Relaxed point defects in MoAgNa2Cl6 (P-31c)

Each is one defect in a periodic cell, named by the atoms that it adds and removes. Nearby atoms may have rearranged, and its site needn't be the most stable one. Unless it was free, the lattice is the bulk crystal's, which may come from another functional.

One Ag vacancy (Ag7Cl48Mo8Na16, net moment 0.4 μB), relaxed in r2SCAN+rVV10:
79
Lattice="6.7706 -11.727 0 0 23.454 0 20.3118 -23.454 12.1026" pbc="T T T"
Na 6.768 -3.91 0.466
Na 3.341 1.964 0.495
Na 6.795 7.852 0.494
Na 3.406 13.643 0.501
Cl 7.649 -9.559 1.581
Cl 7.807 -6.143 1.605
Cl 4.313 -3.681 1.61
Cl 8.194 -1.892 1.606
Cl 4.445 -0.257 1.61
Cl 7.689 2.149 1.576
Cl 4.788 3.998 1.575
Cl 7.839 5.585 1.576
Cl 4.319 8.003 1.601
Cl 8.201 9.884 1.588
Cl 4.468 11.399 1.574
Cl 4.771 15.715 1.604
Mo 10.108 -13.654 3.031
Mo 6.771 -7.863 3.026
Ag 10.154 -5.86 3.025
Mo 10.204 -1.927 3.021
Ag 6.771 0 3.026
Mo 6.771 3.911 3.026
Ag 10.158 5.867 3.026
Cl 12.118 -13.619 4.445
Cl 8.77 -7.739 4.447
Cl 9.228 -3.681 4.441
Cl 9.096 -0.257 4.441
Cl 12.505 5.584 4.447
Cl 12.623 -9.578 4.475
Cl 12.473 -6.142 4.476
Cl 12.111 -1.843 4.463
Cl 12.663 2.168 4.471
Cl 8.753 3.998 4.477
Cl 9.222 8.003 4.45
Cl 9.073 11.399 4.477
Na 13.544 -15.637 5.586
Na 10.135 -9.811 5.551
Na 13.517 -3.875 5.557
Na 10.2 1.964 5.557
Na 16.936 -13.665 6.516
Na 13.538 -7.817 6.528
Na 16.911 -1.96 6.523
Na 13.548 3.898 6.513
Cl 17.991 -23.18 7.628
Cl 17.83 -19.748 7.62
Cl 14.609 -17.319 7.627
Cl 18.321 -15.719 7.635
Cl 14.463 -13.877 7.62
Cl 17.997 -11.439 7.631
Cl 14.954 -9.86 7.616
Cl 17.853 -8.002 7.636
Cl 14.605 -5.572 7.622
Cl 18.329 -3.996 7.627
Cl 14.45 -2.145 7.639
Cl 14.943 1.864 7.639
Ag 20.32 -23.452 9.076
Ag 16.926 -17.6 9.077
Mo 20.308 -15.637 9.08
Ag 20.303 -11.725 9.078
Mo 16.926 -9.766 9.077
Ag 16.926 -5.861 9.077
Mo 20.316 -3.91 9.074
Mo 16.926 1.949 9.077
Cl 22.302 -27.446 10.519
Cl 22.627 -23.166 10.522
Cl 18.91 -21.59 10.515
Cl 22.77 -19.729 10.518
Cl 19.244 -17.319 10.527
Cl 22.294 -15.723 10.527
Cl 19.39 -13.877 10.534
Cl 22.632 -11.453 10.525
Cl 18.899 -9.86 10.538
Cl 22.794 -8.021 10.534
Cl 19.248 -5.572 10.531
Cl 19.403 -2.145 10.515
Na 23.688 -25.392 11.638
Na 20.305 -19.556 11.641
Na 23.712 -13.687 11.631
Na 20.315 -7.817 11.626
